Relaxed structures: F-43m ZnSe(110) on P-3m1 Ba3MgNb2O9(11-20)

3 cells of ZnSe(110) on 1 of Ba3MgNb2O9(11-20), with [1-1-2] along [0001]; the film is strained by +2.3% and +2.1% in the plane and −1.4% along its normal. The learned potential PET-MAD placed the film on the substrate, for up to three pairs of terminations. DFT then relaxed up to 6 Å on each side of the interface, with the rest of the substrate held and the rest of the film rigid, and the same atoms of each slab alone.

The interface (21 Ba, 7 Mg, 14 Nb, 63 O, 30 Se and 30 Zn atoms), relaxed in r2SCAN+rVV10:
165
Lattice="7.0718 0 0 0 9.9798 0 0 0 53.76" pbc="T T F"
O 4.806 4.136 7.235
O 2.356 5.951 7.314
O 0.17 2.381 7.522
Ba 2.38 3.408 8.243
Nb 5.79 3.184 8.411
O 4.673 1.572 8.508
O 2.204 8.438 8.524
O 0.069 5.145 8.644
Ba 4.766 6.402 8.571
Ba 0.015 0.077 8.718
Nb 1.397 6.604 8.698
Mg 3.486 9.957 8.89
O 7.027 7.564 9.944
O 2.245 0.911 10.03
O 4.799 4.097 9.969
O 4.769 9.073 10.03
O 2.428 5.938 10.078
O 6.997 2.426 10.186
Ba 7.038 4.958 11.441
Nb 1.239 1.742 11.476
Ba 4.705 1.726 11.48
O 2.304 3.313 11.492
Mg 3.589 4.96 11.473
O 4.804 6.685 11.5
Nb 5.828 8.313 11.486
O 0.001 9.942 11.492
Ba 2.358 8.35 11.57
O 2.307 0.854 12.89
O 0 2.495 12.929
O 0 7.485 12.929
O 4.765 9.126 12.89
O 4.765 4.136 12.968
O 2.307 5.844 12.968
Ba 0 0 14.369
Mg 3.536 0 14.369
O 4.765 1.708 14.369
Ba 2.356 3.327 14.369
Nb 5.804 3.327 14.369
O 0 4.99 14.369
Nb 1.267 6.653 14.369
Ba 4.716 6.653 14.369
O 2.307 8.271 14.369
O 2.307 0.854 15.849
O 0 2.495 15.81
O 4.765 4.136 15.771
O 2.307 5.844 15.771
O 0 7.485 15.81
O 4.765 9.126 15.849
O 0 0 17.25
Nb 1.267 1.663 17.25
Ba 4.716 1.663 17.25
O 2.307 3.282 17.25
Ba 0 4.99 17.25
Mg 3.536 4.99 17.25
O 4.765 6.698 17.25
Ba 2.356 8.316 17.25
Nb 5.804 8.316 17.25
O 2.307 0.854 18.652
O 0 2.495 18.691
O 4.765 4.136 18.73
O 2.307 5.844 18.73
O 0 7.485 18.691
O 4.765 9.126 18.652
Ba 0 0 20.131
Mg 3.536 0 20.131
O 4.765 1.708 20.131
Ba 2.356 3.327 20.131
Nb 5.804 3.327 20.131
O 0 4.99 20.131
Nb 1.267 6.653 20.131
Ba 4.716 6.653 20.131
O 2.307 8.271 20.131
O 4.765 4.136 21.533
O 2.307 5.844 21.533
O 2.307 0.854 21.611
O 0 2.495 21.572
O 0 7.485 21.572
O 4.765 9.126 21.611
Nb 1.265 1.717 23.035
Ba 4.714 1.7 23.005
O 2.316 3.302 22.98
Mg 3.583 4.945 22.997
Ba 7.064 4.954 23.02
O 4.779 6.694 22.972
Ba 2.356 8.347 22.963
Nb 5.816 8.319 22.999
O 0.002 9.942 23.039
O 7.051 2.509 24.336
O 2.267 0.952 24.482
O 4.832 4.096 24.483
O 2.443 5.828 24.504
O 7.031 7.452 24.51
O 4.774 9.067 24.476
O 2.138 8.427 25.67
Mg 3.459 9.968 25.734
O 4.717 1.639 25.787
Ba 4.764 6.442 25.758
Nb 1.359 6.599 25.788
O 0.148 5.061 25.875
Ba 7.035 9.893 25.893
Nb 5.83 3.152 25.953
Ba 2.397 3.308 26.195
O 0.081 2.185 26.982
O 4.88 4.143 27.236
O 2.399 6.449 27.325
Se 2.853 0.438 28.44
Se 5.568 7.418 28.615
Zn 3.071 7.771 28.689
Zn 0.714 1.802 28.884
Zn 5.658 4.887 28.901
Se 0.893 4.17 28.99
Zn 4.129 1.444 30.453
Se 6.5 0.673 30.613
Se 4.266 3.952 30.682
Zn 6.635 8.184 30.68
Se 1.897 7.351 30.759
Zn 2.008 4.907 30.913
Se 3.043 0.714 32.569
Zn 0.685 1.504 32.605
Zn 5.458 4.814 32.643
Se 5.423 7.315 32.627
Se 0.691 3.967 32.726
Zn 3.119 8.237 32.673
Se 6.593 0.679 34.603
Zn 4.26 1.526 34.604
Se 4.235 4.005 34.603
Zn 1.903 4.852 34.604
Se 1.878 7.332 34.603
Zn 6.617 8.179 34.604
Se 3.057 0.679 36.572
Zn 0.724 1.526 36.573
Se 0.699 4.005 36.572
Zn 5.439 4.852 36.573
Se 5.414 7.332 36.572
Zn 3.082 8.179 36.573
Se 6.593 0.679 38.541
Zn 4.26 1.526 38.541
Se 4.235 4.005 38.541
Zn 1.903 4.852 38.541
Se 1.878 7.332 38.541
Zn 6.617 8.179 38.541
Se 3.057 0.679 40.509
Zn 0.724 1.526 40.51
Se 0.699 4.005 40.509
Zn 5.439 4.852 40.51
Se 5.414 7.332 40.509
Zn 3.082 8.179 40.51
Se 6.606 0.687 42.489
Zn 4.27 1.529 42.454
Se 4.249 4.013 42.489
Zn 1.913 4.856 42.454
Se 1.892 7.34 42.489
Zn 6.627 8.182 42.454
Se 3.058 0.679 44.436
Se 0.701 4.006 44.436
Se 5.415 7.332 44.436
Zn 0.726 1.524 44.508
Zn 5.44 4.851 44.508
Zn 3.083 8.178 44.508
Zn 4.604 1.771 45.92
Zn 2.247 5.097 45.92
Zn 6.962 8.424 45.92
Se 6.684 0.745 46.529
Se 4.327 4.071 46.529
Se 1.97 7.398 46.529

The strained slab of F-43m ZnSe(110) alone (30 Se and 30 Zn atoms), relaxed in r2SCAN+rVV10:
60
Lattice="7.0718 0 0 0 9.9798 0 0 0 32" pbc="T T F"
Se 3.151 0.729 7.028
Se 0.793 4.056 7.027
Se 5.506 7.383 7.028
Zn 1.07 1.754 7.633
Zn 5.785 5.081 7.634
Zn 3.426 8.408 7.634
Zn 4.262 1.515 9.046
Zn 1.903 4.841 9.044
Zn 6.618 8.168 9.046
Se 6.596 0.669 9.121
Se 4.239 3.996 9.121
Se 1.88 7.322 9.121
Se 3.072 0.682 11.067
Zn 0.733 1.525 11.102
Se 0.714 4.009 11.067
Zn 5.447 4.852 11.101
Se 5.427 7.335 11.067
Zn 3.088 8.178 11.101
Se 6.588 0.674 13.046
Zn 4.256 1.521 13.047
Se 4.231 4.001 13.046
Zn 1.899 4.848 13.047
Se 1.874 7.328 13.046
Zn 6.613 8.175 13.047
Se 3.052 0.674 15.015
Zn 0.72 1.521 15.016
Se 0.695 4.001 15.015
Zn 5.435 4.848 15.016
Se 5.41 7.328 15.015
Zn 3.077 8.175 15.016
Se 6.588 0.674 16.984
Zn 4.256 1.521 16.985
Se 4.231 4.001 16.984
Zn 1.899 4.848 16.985
Se 1.874 7.328 16.984
Zn 6.613 8.175 16.985
Se 3.052 0.674 18.953
Zn 0.72 1.521 18.953
Se 0.695 4.001 18.953
Zn 5.435 4.848 18.953
Se 5.41 7.328 18.953
Zn 3.077 8.175 18.953
Se 6.602 0.683 20.933
Zn 4.266 1.525 20.898
Se 4.245 4.009 20.933
Zn 1.908 4.852 20.898
Se 1.887 7.336 20.933
Zn 6.623 8.178 20.898
Se 3.054 0.675 22.879
Se 0.696 4.002 22.879
Se 5.411 7.328 22.879
Zn 0.721 1.52 22.952
Zn 5.436 4.847 22.952
Zn 3.078 8.173 22.952
Zn 4.6 1.766 24.363
Zn 2.243 5.093 24.363
Zn 6.957 8.42 24.363
Se 6.68 0.74 24.973
Se 4.323 4.067 24.973
Se 1.965 7.394 24.973
